Relaxed point defects in FeCo8 (I4/mmm)

Each is one defect in a periodic cell, named by the atoms that it adds and removes. Nearby atoms may have rearranged, and its site needn't be the most stable one. Unless it was free, the lattice is the bulk crystal's, which may come from another functional.

Mn in place of one Fe atom (Co64Fe7Mn, net moment 140.3 μB), relaxed in r2SCAN:
72
Lattice="7.4824 0 -7.0456 0 -7.4824 -7.0456 -7.4824 0 -7.0456" pbc="T T T"
Co -2.52 -7.48 -17.613
Fe 0.004 -7.48 -17.62
Co 2.527 -7.481 -17.613
Co 0.003 -4.957 -17.613
Co -3.732 -6.26 -15.855
Co 3.739 -6.26 -15.854
Co -1.261 -6.216 -15.856
Co 1.268 -6.216 -15.856
Co -1.217 -3.745 -15.854
Co 1.224 -3.745 -15.855
Mn -7.479 -7.481 -14.09
Co -4.932 -7.481 -14.09
Co -2.512 -7.48 -14.09
Fe 0.003 -7.48 -14.091
Co 2.519 -7.481 -14.09
Co 4.939 -7.48 -14.09
Co -5.01 -5.012 -14.09
Co -2.472 -5.006 -14.09
Co 0.003 -4.965 -14.09
Co 2.478 -5.006 -14.09
Co -2.466 -2.467 -14.09
Co 0.004 -2.545 -14.09
Co -3.732 -6.26 -12.325
Co 3.738 -6.26 -12.326
Co -6.2 -6.201 -12.312
Co -1.261 -6.216 -12.324
Co 1.268 -6.216 -12.324
Co 6.206 -6.2 -12.312
Fe -3.738 -3.74 -12.337
Co -1.217 -3.746 -12.326
Co 1.224 -3.746 -12.326
Fe 3.745 -3.739 -12.336
Co -1.276 -1.278 -12.312
Co 1.284 -1.277 -12.312
Co -2.519 -7.48 -10.567
Fe 0.004 -7.48 -10.56
Co 2.527 -7.481 -10.567
Co -5.003 -5.004 -10.567
Co -2.473 -5.004 -10.567
Co 0.003 -4.957 -10.567
Co 2.479 -5.004 -10.567
Co 5.009 -5.004 -10.567
Co -5.003 -2.474 -10.567
Co -2.473 -2.474 -10.567
Co 0.004 -2.521 -10.568
Co 2.48 -2.475 -10.567
Co 5.01 -2.474 -10.567
Co -1.276 -6.201 -8.822
Co 1.283 -6.201 -8.822
Fe -3.738 -3.739 -8.798
Co -1.217 -3.733 -8.809
Co 1.224 -3.734 -8.809
Fe 3.744 -3.74 -8.798
Co -6.199 -1.277 -8.822
Co -1.261 -1.262 -8.811
Co 1.268 -1.263 -8.811
Co 6.207 -1.277 -8.822
Co -3.731 -1.219 -8.809
Co 3.739 -1.219 -8.809
Co -2.466 -5.011 -7.044
Co 0.003 -4.934 -7.044
Co -5.009 -2.467 -7.044
Co -2.471 -2.472 -7.044
Co 0.004 -2.514 -7.045
Co 2.478 -2.473 -7.044
Co -1.217 -3.733 -5.28
Co 1.224 -3.733 -5.28
Co -1.261 -1.262 -5.279
Co 1.268 -1.263 -5.279
Co -3.731 -1.219 -5.28
Co 3.739 -1.219 -5.28
Co 0.004 -2.521 -3.521

Mn in place of one Co atom (Co63Fe8Mn, net moment 140.9 μB), relaxed in r2SCAN:
72
Lattice="7.4824 0 -7.0456 0 -7.4824 -7.0456 -7.4824 0 -7.0456" pbc="T T T"
Co -0.01 -4.958 -17.617
Co -3.723 -6.281 -15.878
Co 3.732 -6.256 -15.862
Co -1.26 -6.211 -15.856
Co 1.268 -6.215 -15.863
Co -1.207 -3.739 -15.856
Co 1.226 -3.75 -15.862
Co -2.528 -7.465 -14.091
Co 2.516 -7.476 -14.091
Co 4.961 -7.478 -14.091
Co -2.444 -4.996 -14.091
Co 0.006 -4.966 -14.091
Co 2.471 -5.011 -14.091
Co 4.99 -5 -14.091
Co 0.005 -2.521 -14.091
Co 2.483 -2.492 -14.091
Co -6.251 -6.251 -12.303
Co -3.723 -6.281 -12.305
Co 3.732 -6.256 -12.32
Co -1.26 -6.211 -12.327
Co 1.268 -6.215 -12.319
Co 6.199 -6.209 -12.33
Fe -3.71 -3.71 -12.289
Co -1.207 -3.739 -12.327
Co 1.226 -3.75 -12.32
Fe 3.736 -3.747 -12.31
Co -1.263 -1.263 -12.341
Co 1.273 -1.283 -12.33
Co -5.013 -5.013 -10.599
Co -2.47 -5.008 -10.571
Co -0.01 -4.958 -10.566
Co 5.012 -5.008 -10.566
Co -5.008 -2.47 -10.571
Co -2.467 -2.467 -10.568
Co 0 -2.518 -10.566
Co 2.474 -2.47 -10.566
Co 5.015 -2.467 -10.569
Co -2.518 0 -10.566
Fe 0 0 -10.574
Co 2.525 -0.01 -10.571
Co 2.47 -5.013 -10.538
Co 1.232 -6.251 -8.834
Co -1.283 -6.209 -8.807
Fe -3.747 -3.747 -8.827
Co -1.233 -3.737 -8.814
Co 1.202 -3.723 -8.832
Fe 3.772 -3.71 -8.848
Co -6.209 -1.283 -8.807
Co -1.262 -1.262 -8.796
Co 1.272 -1.26 -8.81
Co 6.22 -1.263 -8.796
Co -3.737 -1.233 -8.814
Co 3.744 -1.207 -8.81
Fe 0.009 -7.473 -7.046
Co -0.06 -4.962 -7.046
Mn 2.464 -5.018 -7.046
Co -2.469 -2.469 -7.046
Co 0.017 -2.528 -7.046
Co 5 -2.482 -7.046
Co 2.487 -2.444 -7.046
Co -4.962 -0.06 -7.046
Fe -0.002 -0.002 -7.046
Co -1.233 -3.737 -5.278
Co 1.202 -3.723 -5.259
Co -1.262 -1.262 -5.295
Co 1.272 -1.26 -5.281
Co -3.737 -1.233 -5.278
Co 3.744 -1.207 -5.281
Co 0 -2.518 -3.525
Co -2.518 0 -3.525
Fe 0 0 -3.517
Co 2.525 -0.01 -3.52
